Relaxed surfaces of FeGaAl (Pmmm)

Miller indices refer to the conventional cell with roughly a = 2.6 Å, b = 4.2 Å, c = 4.2 Å. A slab's termination, or an adsorbate's site, needn't be the most stable one. Unless it was free, the lattice is the bulk crystal's, which may come from another functional.

A (010) slab (12 Al, 12 Fe and 12 Ga atoms, net moment 0.2 μB), relaxed in RPBE:
36
Lattice="2.6369 0 0 0 17.0766 0 0 0 26.8989" pbc="T T F"
Ga 1.318 0.053 6.861
Ga 1.318 4.368 7.01
Al 1.318 14.895 8.939
Fe 0 0.024 9.005
Al 1.318 10.663 8.998
Al 1.318 2.164 9.09
Al 1.318 6.497 9.138
Fe 0 4.3 9.175
Fe 0 12.806 9.265
Fe 0 8.57 9.47
Ga 1.318 17.035 11.112
Ga 1.318 4.335 11.294
Ga 1.318 12.731 11.325
Ga 1.318 8.583 11.522
Fe 0 17.065 13.235
Al 1.318 2.125 13.334
Al 1.318 14.929 13.319
Fe 0 4.269 13.449
Fe 0 12.807 13.449
Al 1.318 6.413 13.565
Al 1.318 10.686 13.579
Fe 0 8.55 13.664
Ga 1.318 17.031 15.376
Ga 1.318 4.203 15.604
Ga 1.318 12.884 15.574
Ga 1.318 8.58 15.787
Fe 0 17.045 17.429
Fe 0 12.809 17.633
Fe 0 4.238 17.724
Al 1.318 2.041 17.761
Al 1.318 6.374 17.809
Fe 0 8.515 17.894
Al 1.318 14.952 17.901
Al 1.318 10.72 17.959
Ga 1.318 4.171 19.889
Ga 1.318 8.485 20.038

A (010) slab with H added as an adsorbate (36 Al, 36 Fe, 36 Ga and 1 H atoms, net moment 0.5 μB), relaxed in RPBE with the first 66 atoms held:
109
Lattice="7.9107 0 0 0 17.0766 0 0 0 26.8989" pbc="T T F"
Ga 1.318 0.053 5.611
Ga 3.955 0.053 5.611
Ga 6.592 0.053 5.611
Ga 1.318 4.368 5.76
Ga 3.955 4.368 5.76
Ga 6.592 4.368 5.76
Al 1.318 10.663 7.748
Al 3.955 10.663 7.748
Al 6.592 10.663 7.748
Al 1.318 14.895 7.689
Al 3.955 14.895 7.689
Al 6.592 14.895 7.689
Fe 0 0.024 7.755
Fe 2.637 0.024 7.755
Fe 5.274 0.024 7.755
Al 1.318 2.164 7.84
Al 3.955 2.164 7.84
Al 6.592 2.164 7.84
Fe 0 4.3 7.925
Fe 2.637 4.3 7.925
Fe 5.274 4.3 7.925
Al 1.318 6.497 7.888
Al 3.955 6.497 7.888
Al 6.592 6.497 7.888
Fe 0 12.806 8.015
Fe 2.637 12.806 8.015
Fe 5.274 12.806 8.015
Fe 0 8.57 8.22
Fe 2.637 8.57 8.22
Fe 5.274 8.57 8.22
Ga 1.318 17.035 9.862
Ga 3.955 17.035 9.862
Ga 6.592 17.035 9.862
Ga 1.318 4.335 10.044
Ga 3.955 4.335 10.044
Ga 6.592 4.335 10.044
Ga 1.318 12.731 10.075
Ga 3.955 12.731 10.075
Ga 6.592 12.731 10.075
Ga 1.318 8.583 10.272
Ga 3.955 8.583 10.272
Ga 6.592 8.583 10.272
Fe 0 17.065 11.985
Fe 2.637 17.065 11.985
Fe 5.274 17.065 11.985
Al 1.318 2.125 12.084
Al 3.955 2.125 12.084
Al 6.592 2.125 12.084
Al 1.318 14.929 12.069
Al 3.955 14.929 12.069
Al 6.592 14.929 12.069
Fe 0 4.269 12.199
Fe 2.637 4.269 12.199
Fe 5.274 4.269 12.199
Fe 0 12.807 12.199
Fe 2.637 12.807 12.199
Fe 5.274 12.807 12.199
Al 1.318 6.413 12.315
Al 3.955 6.413 12.315
Al 6.592 6.413 12.315
Al 1.318 10.686 12.329
Al 3.955 10.686 12.329
Al 6.592 10.686 12.329
Fe 0 8.55 12.414
Fe 2.637 8.55 12.414
Fe 5.274 8.55 12.414
Ga 3.956 17.028 14.126
Ga 6.592 17.028 14.126
Ga 1.318 17.056 14.121
Ga 1.318 12.867 14.315
Ga 3.949 12.885 14.338
Ga 6.598 12.885 14.338
Ga 1.318 4.205 14.356
Ga 3.955 4.205 14.356
Ga 6.593 4.205 14.356
Ga 1.318 8.543 14.528
Ga 3.956 8.589 14.533
Ga 6.591 8.589 14.533
Fe 5.274 17.048 16.183
Fe 2.642 17.052 16.173
Fe 7.906 17.052 16.173
Fe 0.025 12.815 16.406
Fe 2.612 12.815 16.406
Fe 5.274 12.816 16.397
Al 1.318 2.042 16.523
Al 3.955 2.045 16.519
Al 6.593 2.045 16.519
Fe 0.001 4.244 16.476
Fe 2.636 4.244 16.476
Fe 5.274 4.243 16.475
Al 1.318 6.382 16.565
Al 3.955 6.38 16.557
Al 6.592 6.38 16.557
Fe 2.643 8.524 16.639
Fe 5.274 8.527 16.642
Fe 7.904 8.524 16.639
Al 1.318 10.69 16.585
Al 1.318 14.98 16.562
Al 3.953 10.736 16.728
Al 6.594 10.736 16.728
Al 3.952 14.956 16.661
Al 6.595 14.956 16.661
H 1.318 13.056 17.516
Ga 1.318 4.172 18.644
Ga 3.955 4.178 18.644
Ga 6.592 4.178 18.644
Ga 1.318 8.51 18.777
Ga 3.954 8.491 18.789
Ga 6.594 8.491 18.789

A (010) slab with CH3 added as an adsorbate (36 Al, 1 C, 36 Fe, 36 Ga and 3 H atoms, net moment 1 μB), relaxed in RPBE with the first 66 atoms held:
112
Lattice="7.9107 0 0 0 17.0766 0 0 0 26.8989" pbc="T T F"
Ga 1.318 0.053 5.611
Ga 3.955 0.053 5.611
Ga 6.592 0.053 5.611
Ga 1.318 4.368 5.76
Ga 3.955 4.368 5.76
Ga 6.592 4.368 5.76
Al 1.318 10.663 7.748
Al 3.955 10.663 7.748
Al 6.592 10.663 7.748
Al 1.318 14.895 7.689
Al 3.955 14.895 7.689
Al 6.592 14.895 7.689
Fe 0 0.024 7.755
Fe 2.637 0.024 7.755
Fe 5.274 0.024 7.755
Al 1.318 2.164 7.84
Al 3.955 2.164 7.84
Al 6.592 2.164 7.84
Fe 0 4.3 7.925
Fe 2.637 4.3 7.925
Fe 5.274 4.3 7.925
Al 1.318 6.497 7.888
Al 3.955 6.497 7.888
Al 6.592 6.497 7.888
Fe 0 12.806 8.015
Fe 2.637 12.806 8.015
Fe 5.274 12.806 8.015
Fe 0 8.57 8.22
Fe 2.637 8.57 8.22
Fe 5.274 8.57 8.22
Ga 1.318 17.035 9.862
Ga 3.955 17.035 9.862
Ga 6.592 17.035 9.862
Ga 1.318 4.335 10.044
Ga 3.955 4.335 10.044
Ga 6.592 4.335 10.044
Ga 1.318 12.731 10.075
Ga 3.955 12.731 10.075
Ga 6.592 12.731 10.075
Ga 1.318 8.583 10.272
Ga 3.955 8.583 10.272
Ga 6.592 8.583 10.272
Fe 0 17.065 11.985
Fe 2.637 17.065 11.985
Fe 5.274 17.065 11.985
Al 1.318 2.125 12.084
Al 3.955 2.125 12.084
Al 6.592 2.125 12.084
Al 1.318 14.929 12.069
Al 3.955 14.929 12.069
Al 6.592 14.929 12.069
Fe 0 4.269 12.199
Fe 2.637 4.269 12.199
Fe 5.274 4.269 12.199
Fe 0 12.807 12.199
Fe 2.637 12.807 12.199
Fe 5.274 12.807 12.199
Al 1.318 6.413 12.315
Al 3.955 6.413 12.315
Al 6.592 6.413 12.315
Al 1.318 10.686 12.329
Al 3.955 10.686 12.329
Al 6.592 10.686 12.329
Fe 0 8.55 12.414
Fe 2.637 8.55 12.414
Fe 5.274 8.55 12.414
Ga 1.318 17.032 14.128
Ga 3.956 17.035 14.129
Ga 6.592 17.035 14.129
Ga 3.953 4.186 14.349
Ga 6.595 4.186 14.349
Ga 1.318 12.89 14.324
Ga 3.959 12.878 14.326
Ga 6.589 12.878 14.326
Ga 1.318 4.221 14.355
Ga 3.932 8.614 14.528
Ga 6.616 8.614 14.528
Ga 1.318 8.543 14.562
Fe -0.001 17.048 16.182
Fe 2.638 17.048 16.183
Fe 5.274 17.049 16.186
Fe 2.645 12.808 16.382
Fe 5.274 12.802 16.399
Fe 7.903 12.808 16.382
Al 1.318 2.046 16.499
Al 3.955 2.048 16.529
Al 6.593 2.048 16.528
Fe 0.003 4.242 16.471
Fe 2.634 4.242 16.471
Fe 5.274 4.238 16.463
Al 3.954 6.37 16.464
Al 6.593 6.37 16.467
Al 1.318 6.375 16.644
Fe 5.274 8.513 16.557
Al 1.319 10.726 16.604
Al 1.318 14.951 16.642
Al 3.955 14.953 16.645
Al 6.592 14.953 16.645
Fe 0.004 8.513 16.699
Fe 2.633 8.512 16.698
Al 3.955 10.705 16.746
Al 6.592 10.705 16.745
Ga 3.954 4.26 18.633
Ga 6.594 4.255 18.633
Ga 1.318 4.122 18.653
Ga 4.011 8.235 18.695
Ga 6.535 8.241 18.694
Ga 1.318 8.892 18.796
C 1.32 9.583 20.682
H 0.426 10.195 20.857
H 2.219 10.186 20.861
H 1.313 8.733 21.377

A (010) slab with CH3 added as an adsorbate (36 Al, 1 C, 36 Fe, 36 Ga and 3 H atoms, net moment 0.3 μB), relaxed in RPBE with the first 66 atoms held:
112
Lattice="7.9107 0 0 0 17.0766 0 0 0 26.8989" pbc="T T F"
Ga 1.318 0.053 5.611
Ga 3.955 0.053 5.611
Ga 6.592 0.053 5.611
Ga 1.318 4.368 5.76
Ga 3.955 4.368 5.76
Ga 6.592 4.368 5.76
Al 1.318 10.663 7.748
Al 3.955 10.663 7.748
Al 6.592 10.663 7.748
Al 1.318 14.895 7.689
Al 3.955 14.895 7.689
Al 6.592 14.895 7.689
Fe 0 0.024 7.755
Fe 2.637 0.024 7.755
Fe 5.274 0.024 7.755
Al 1.318 2.164 7.84
Al 3.955 2.164 7.84
Al 6.592 2.164 7.84
Fe 0 4.3 7.925
Fe 2.637 4.3 7.925
Fe 5.274 4.3 7.925
Al 1.318 6.497 7.888
Al 3.955 6.497 7.888
Al 6.592 6.497 7.888
Fe 0 12.806 8.015
Fe 2.637 12.806 8.015
Fe 5.274 12.806 8.015
Fe 0 8.57 8.22
Fe 2.637 8.57 8.22
Fe 5.274 8.57 8.22
Ga 1.318 17.035 9.862
Ga 3.955 17.035 9.862
Ga 6.592 17.035 9.862
Ga 1.318 4.335 10.044
Ga 3.955 4.335 10.044
Ga 6.592 4.335 10.044
Ga 1.318 12.731 10.075
Ga 3.955 12.731 10.075
Ga 6.592 12.731 10.075
Ga 1.318 8.583 10.272
Ga 3.955 8.583 10.272
Ga 6.592 8.583 10.272
Fe 0 17.065 11.985
Fe 2.637 17.065 11.985
Fe 5.274 17.065 11.985
Al 1.318 2.125 12.084
Al 3.955 2.125 12.084
Al 6.592 2.125 12.084
Al 1.318 14.929 12.069
Al 3.955 14.929 12.069
Al 6.592 14.929 12.069
Fe 0 4.269 12.199
Fe 2.637 4.269 12.199
Fe 5.274 4.269 12.199
Fe 0 12.807 12.199
Fe 2.637 12.807 12.199
Fe 5.274 12.807 12.199
Al 1.318 6.413 12.315
Al 3.955 6.413 12.315
Al 6.592 6.413 12.315
Al 1.318 10.686 12.329
Al 3.955 10.686 12.329
Al 6.592 10.686 12.329
Fe 0 8.55 12.414
Fe 2.637 8.55 12.414
Fe 5.274 8.55 12.414
Ga 3.956 17.037 14.117
Ga 6.593 17.037 14.118
Ga 1.319 17.072 14.112
Ga 1.318 12.884 14.347
Ga 1.319 4.209 14.357
Ga 3.955 4.207 14.355
Ga 6.593 4.207 14.355
Ga 3.945 12.872 14.357
Ga 6.601 12.872 14.357
Ga 1.319 8.522 14.516
Ga 3.957 8.587 14.525
Ga 6.591 8.585 14.525
Fe 0.001 17.059 16.162
Fe 2.639 17.059 16.162
Fe 5.274 17.066 16.164
Fe 0.026 12.824 16.441
Fe 2.609 12.828 16.442
Fe 5.274 12.827 16.411
Al 1.319 2.048 16.521
Al 3.955 2.052 16.521
Al 6.594 2.051 16.522
Fe 0 4.248 16.477
Fe 2.638 4.248 16.477
Fe 5.274 4.249 16.475
Al 1.319 10.68 16.486
Al 1.319 6.382 16.565
Al 3.956 6.384 16.554
Al 6.593 6.385 16.554
Fe 2.643 8.526 16.625
Fe 5.273 8.533 16.632
Fe 7.906 8.526 16.625
Al 1.321 14.986 16.565
Al 3.962 14.975 16.563
Al 6.588 14.975 16.559
Al 3.951 10.738 16.701
Al 6.596 10.735 16.697
C 1.322 13.389 18.195
H 0.414 12.85 18.548
Ga 1.319 4.176 18.646
Ga 3.956 4.187 18.646
Ga 6.593 4.187 18.646
H 2.193 12.832 18.598
H 1.316 14.372 18.711
Ga 1.318 8.535 18.758
Ga 3.955 8.502 18.779
Ga 6.593 8.502 18.779

A (010) slab (36 Al, 36 Fe and 36 Ga atoms, net moment 0.7 μB), relaxed in RPBE with the first 66 atoms held:
108
Lattice="7.9107 0 0 0 17.0766 0 0 0 26.8989" pbc="T T F"
Ga 1.318 0.053 5.611
Ga 3.955 0.053 5.611
Ga 6.592 0.053 5.611
Ga 1.318 4.368 5.76
Ga 3.955 4.368 5.76
Ga 6.592 4.368 5.76
Al 1.318 10.663 7.748
Al 3.955 10.663 7.748
Al 6.592 10.663 7.748
Al 1.318 14.895 7.689
Al 3.955 14.895 7.689
Al 6.592 14.895 7.689
Fe 0 0.024 7.755
Fe 2.637 0.024 7.755
Fe 5.274 0.024 7.755
Al 1.318 2.164 7.84
Al 3.955 2.164 7.84
Al 6.592 2.164 7.84
Fe 0 4.3 7.925
Fe 2.637 4.3 7.925
Fe 5.274 4.3 7.925
Al 1.318 6.497 7.888
Al 3.955 6.497 7.888
Al 6.592 6.497 7.888
Fe 0 12.806 8.015
Fe 2.637 12.806 8.015
Fe 5.274 12.806 8.015
Fe 0 8.57 8.22
Fe 2.637 8.57 8.22
Fe 5.274 8.57 8.22
Ga 1.318 17.035 9.862
Ga 3.955 17.035 9.862
Ga 6.592 17.035 9.862
Ga 1.318 4.335 10.044
Ga 3.955 4.335 10.044
Ga 6.592 4.335 10.044
Ga 1.318 12.731 10.075
Ga 3.955 12.731 10.075
Ga 6.592 12.731 10.075
Ga 1.318 8.583 10.272
Ga 3.955 8.583 10.272
Ga 6.592 8.583 10.272
Fe 0 17.065 11.985
Fe 2.637 17.065 11.985
Fe 5.274 17.065 11.985
Al 1.318 2.125 12.084
Al 3.955 2.125 12.084
Al 6.592 2.125 12.084
Al 1.318 14.929 12.069
Al 3.955 14.929 12.069
Al 6.592 14.929 12.069
Fe 0 4.269 12.199
Fe 2.637 4.269 12.199
Fe 5.274 4.269 12.199
Fe 0 12.807 12.199
Fe 2.637 12.807 12.199
Fe 5.274 12.807 12.199
Al 1.318 6.413 12.315
Al 3.955 6.413 12.315
Al 6.592 6.413 12.315
Al 1.318 10.686 12.329
Al 3.955 10.686 12.329
Al 6.592 10.686 12.329
Fe 0 8.55 12.414
Fe 2.637 8.55 12.414
Fe 5.274 8.55 12.414
Ga 1.318 17.033 14.127
Ga 3.955 17.031 14.127
Ga 6.592 17.031 14.127
Ga 1.318 12.88 14.324
Ga 3.955 12.883 14.325
Ga 6.592 12.883 14.325
Ga 1.318 4.205 14.353
Ga 3.956 4.203 14.355
Ga 6.592 4.204 14.355
Ga 1.318 8.575 14.537
Ga 3.955 8.58 14.537
Ga 6.592 8.579 14.537
Fe 0 17.044 16.181
Fe 2.637 17.044 16.181
Fe 5.274 17.044 16.18
Fe 0 12.805 16.386
Fe 2.637 12.804 16.386
Fe 5.274 12.805 16.386
Al 1.318 2.041 16.511
Al 3.956 2.042 16.505
Al 6.592 2.042 16.504
Fe 0.001 4.236 16.472
Fe 2.636 4.236 16.472
Fe 5.274 4.236 16.473
Al 1.318 6.373 16.557
Al 3.955 6.372 16.557
Al 6.592 6.372 16.56
Fe 2.638 8.512 16.642
Fe 5.274 8.513 16.644
Fe 7.91 8.512 16.643
Al 1.318 14.949 16.642
Al 3.955 14.949 16.644
Al 6.593 14.949 16.644
Al 1.319 10.715 16.717
Al 3.955 10.714 16.704
Al 6.593 10.714 16.703
Ga 1.318 4.167 18.638
Ga 3.955 4.169 18.64
Ga 6.592 4.164 18.64
Ga 1.318 8.486 18.78
Ga 3.954 8.48 18.788
Ga 6.593 8.486 18.787
